Relaxed surfaces of PdSi5S12Cs2 (I4/mcm)

Miller indices refer to the conventional cell with roughly a = 8.5 Å, c = 34.7 Å. A slab's termination, or an adsorbate's site, needn't be the most stable one. Unless it was free, the lattice is the bulk crystal's, which may come from another functional.

A (110) slab (8 Cs, 4 Pd, 48 S and 20 Si atoms), relaxed in r2SCAN with the first 16 atoms held:
80
Lattice="12.2496 0 0 -6.1248 17.2886 0 0 0 28.6296" pbc="T T F"
S 3.062 1.708 12.889
S 9.187 4.482 12.868
S 3.062 7.256 12.873
S -3.062 10.032 12.873
S 3.062 12.806 12.868
S -3.062 15.581 12.889
Cs 0 2.856 14.315
Cs 6.125 2.856 14.315
Cs 0 14.433 14.315
Cs 6.125 14.433 14.315
S 9.187 1.708 15.741
S 3.062 15.581 15.741
S 3.062 4.482 15.762
S 9.187 7.256 15.756
S 3.062 10.032 15.756
S -3.062 12.806 15.762
Cs 5.991 0.002 8.774
Cs -5.991 17.287 8.774
S 3.061 1.717 9.623
S 9.197 4.484 9.633
S 3.054 7.254 9.639
S -3.054 10.035 9.639
S 3.052 12.804 9.633
S -3.061 15.572 9.623
Si 9.191 3.026 11.235
S 1.441 4.477 11.242
S 4.677 4.48 11.239
Si 9.192 5.862 11.243
S 7.572 7.257 11.246
S 4.678 10.032 11.246
Si 3.057 11.427 11.243
S -1.441 12.811 11.242
S 7.572 12.809 11.239
Si 3.059 14.262 11.235
Pd 3.062 0 11.257
Pd 9.187 0 11.312
S 7.566 1.72 11.276
S 10.813 1.716 11.279
Si 3.061 3.018 11.262
Si 3.059 5.855 11.258
S -1.437 7.257 11.256
Si -3.057 8.646 11.255
Si 3.057 8.643 11.255
S 1.437 10.032 11.256
Si -3.059 11.434 11.258
Si -3.061 14.271 11.262
S 1.437 15.572 11.279
S 4.684 15.568 11.276
Pd 3.062 0 17.318
Pd 9.187 0 17.372
S 1.441 1.72 17.354
S 4.688 1.716 17.351
Si 3.066 3.026 17.394
Si 9.185 3.018 17.368
S -1.447 4.48 17.391
S 7.566 4.477 17.388
Si 3.068 5.862 17.387
Si 9.183 5.855 17.372
S 1.447 7.257 17.384
S 4.688 7.257 17.373
Si 3.067 8.646 17.374
Si 9.182 8.643 17.374
S -1.447 10.032 17.384
S 7.562 10.032 17.373
Si -3.068 11.427 17.387
Si 3.066 11.434 17.372
S 1.447 12.809 17.391
S 4.683 12.811 17.388
Si -3.066 14.262 17.394
Si 3.064 14.271 17.368
S -4.688 15.572 17.351
S -1.441 15.568 17.354
S 9.186 1.717 19.007
S 3.073 4.484 18.997
S 9.179 7.254 18.991
S 3.071 10.035 18.991
S -3.073 12.804 18.997
S 3.064 15.572 19.007
Cs 12.115 0.002 19.856
Cs 0.134 17.287 19.856

A (110) slab (8 Cs, 4 Pd, 48 S and 20 Si atoms), relaxed in r2SCAN with the first 40 atoms held:
80
Lattice="12.2496 0 0 -6.1248 17.2886 0 0 0 27.2035" pbc="T T F"
Pd 3.062 0 11.252
Pd 9.187 0 11.252
S 7.551 1.708 11.252
S 10.823 1.708 11.252
Si 3.062 2.986 11.252
Si 9.187 2.986 11.252
S 1.447 4.482 11.252
S 4.678 4.482 11.252
Si 3.062 5.861 11.252
Si 9.187 5.861 11.252
S -1.442 7.256 11.252
S 7.566 7.256 11.252
Si -3.062 8.644 11.252
Si 3.062 8.644 11.252
S 1.442 10.032 11.252
S 4.683 10.032 11.252
Si -3.062 11.428 11.252
Si 3.062 11.428 11.252
S -1.447 12.806 11.252
S 7.572 12.806 11.252
Si -3.062 14.303 11.252
Si 3.062 14.303 11.252
S 1.426 15.581 11.252
S 4.699 15.581 11.252
S 3.062 1.708 12.889
S 9.187 4.482 12.868
S 3.062 7.256 12.873
S -3.062 10.032 12.873
S 3.062 12.806 12.868
S -3.062 15.581 12.889
Cs 0 2.856 14.315
Cs 6.125 2.856 14.315
Cs 0 14.433 14.315
Cs 6.125 14.433 14.315
S 9.187 1.708 15.741
S 3.062 15.581 15.741
S 3.062 4.482 15.762
S 9.187 7.256 15.756
S 3.062 10.032 15.756
S -3.062 12.806 15.762
Cs 0.033 3.002 8.558
Cs 6.092 3.003 8.558
Cs -0.033 14.287 8.558
Cs 6.157 14.286 8.558
S 3.063 1.783 9.538
S -3.063 15.506 9.538
S 9.188 4.492 9.6
S 3.062 7.254 9.614
S -3.062 10.034 9.614
S 3.062 12.797 9.6
Pd 3.062 0 17.233
S 1.426 1.694 17.291
S 4.699 1.694 17.291
S -4.699 15.595 17.291
S -1.426 15.595 17.291
Pd 9.187 0 17.365
Si 3.062 2.97 17.376
Si 9.187 2.989 17.407
S -1.443 4.47 17.37
S 7.568 4.47 17.37
Si 3.062 5.835 17.411
Si 9.187 5.835 17.373
S 1.446 7.248 17.381
S 4.679 7.248 17.381
Si -3.062 8.65 17.388
Si 3.062 8.639 17.388
S -1.446 10.04 17.381
S 7.57 10.04 17.381
Si -3.062 11.453 17.411
Si 3.062 11.454 17.373
S 1.443 12.819 17.37
S 4.682 12.819 17.37
Si -3.062 14.318 17.376
Si 3.063 14.3 17.407
S 9.187 1.672 18.996
S 3.062 4.437 18.981
S 9.187 7.245 18.981
S 3.062 10.044 18.981
S -3.062 12.851 18.981
S 3.063 15.616 18.996

A (100) slab (12 Cs, 6 Pd, 72 S and 30 Si atoms), relaxed in r2SCAN:
120
Lattice="8.6618 0 0 0 34.5771 0 0 0 27.3558" pbc="T T F"
S 3.176 1.716 8.234
S 5.486 15.573 8.234
S 5.486 19.004 8.234
S 3.176 32.861 8.234
S 5.416 4.552 8.321
S 3.246 12.737 8.321
S 3.246 21.84 8.321
S 5.416 30.025 8.321
S 3.14 7.304 8.494
S 5.522 9.985 8.494
S 5.522 24.593 8.494
S 3.14 27.273 8.494
Cs 0.014 2.941 9.343
Cs 8.648 14.348 9.343
Cs 8.648 20.229 9.343
Cs 0.014 31.636 9.343
Pd 4.337 0 9.385
Si 4.317 2.987 9.399
Si 4.344 14.302 9.399
Pd 4.324 17.289 9.385
Si 4.344 20.275 9.399
Si 4.317 31.59 9.399
Si 4.3 5.857 9.559
Si 4.331 8.644 9.648
Si 4.362 11.432 9.559
Si 4.362 23.146 9.559
Si 4.331 25.933 9.648
Si 4.3 28.72 9.559
S 5.544 1.708 10.492
S 3.118 15.581 10.492
S 3.118 18.997 10.492
S 5.544 32.869 10.492
S 3.16 4.42 10.628
S 5.502 12.869 10.628
S 5.502 21.708 10.628
S 3.16 30.157 10.628
S 5.436 7.209 10.775
S 3.225 10.079 10.775
S 3.225 24.498 10.775
S 5.436 27.368 10.775
S 1.118 1.706 12.482
S 1.138 7.255 12.525
S 7.523 10.034 12.525
S 7.544 15.582 12.482
S 7.544 18.995 12.482
S 7.523 24.543 12.525
S 1.138 27.322 12.525
S 1.118 32.871 12.482
S 7.501 4.478 12.554
S 1.161 12.81 12.554
S 1.161 21.767 12.554
S 7.501 30.099 12.554
Pd 0 0 13.678
Cs 4.331 2.709 13.678
Si 0 2.986 13.678
Si 0 5.859 13.678
Si 0 8.644 13.678
Si 0 11.429 13.678
Si 0 14.303 13.678
Cs 4.331 14.579 13.678
Pd 0 17.289 13.678
Cs 4.331 19.998 13.678
Si 0 20.275 13.678
Si 0 23.148 13.678
Si 0 25.933 13.678
Si 0 28.718 13.678
Si 0 31.591 13.678
Cs 4.331 31.868 13.678
S 1.161 4.478 14.802
S 7.523 7.255 14.831
S 1.138 10.034 14.831
S 7.501 12.81 14.802
S 7.501 21.767 14.802
S 1.138 24.543 14.831
S 7.523 27.322 14.831
S 1.161 30.099 14.802
S 7.544 1.706 14.874
S 1.118 15.582 14.874
S 1.118 18.995 14.874
S 7.544 32.871 14.874
S 3.225 7.209 16.581
S 5.436 10.079 16.581
S 5.436 24.498 16.581
S 3.225 27.368 16.581
S 5.502 4.42 16.728
S 3.16 12.869 16.728
S 3.16 21.708 16.728
S 5.502 30.157 16.728
S 3.118 1.708 16.864
S 5.544 15.581 16.864
S 5.544 18.997 16.864
S 3.118 32.869 16.864
Si 4.331 8.644 17.708
Si 4.331 25.933 17.708
Si 4.362 5.857 17.797
Si 4.3 11.432 17.797
Si 4.3 23.146 17.797
Si 4.362 28.72 17.797
Pd 4.324 0 17.971
Cs 8.648 2.941 18.012
Si 4.344 2.987 17.957
Cs 0.014 14.348 18.012
Si 4.317 14.302 17.957
Pd 4.337 17.289 17.971
Cs 0.014 20.229 18.012
Si 4.317 20.275 17.957
Si 4.344 31.59 17.957
Cs 8.648 31.636 18.012
S 5.522 7.304 18.862
S 3.14 9.985 18.862
S 3.14 24.593 18.862
S 5.522 27.273 18.862
S 3.246 4.552 19.034
S 5.416 12.737 19.034
S 5.416 21.84 19.034
S 3.246 30.025 19.034
S 5.486 1.716 19.121
S 3.176 15.573 19.121
S 3.176 19.004 19.121
S 5.486 32.861 19.121
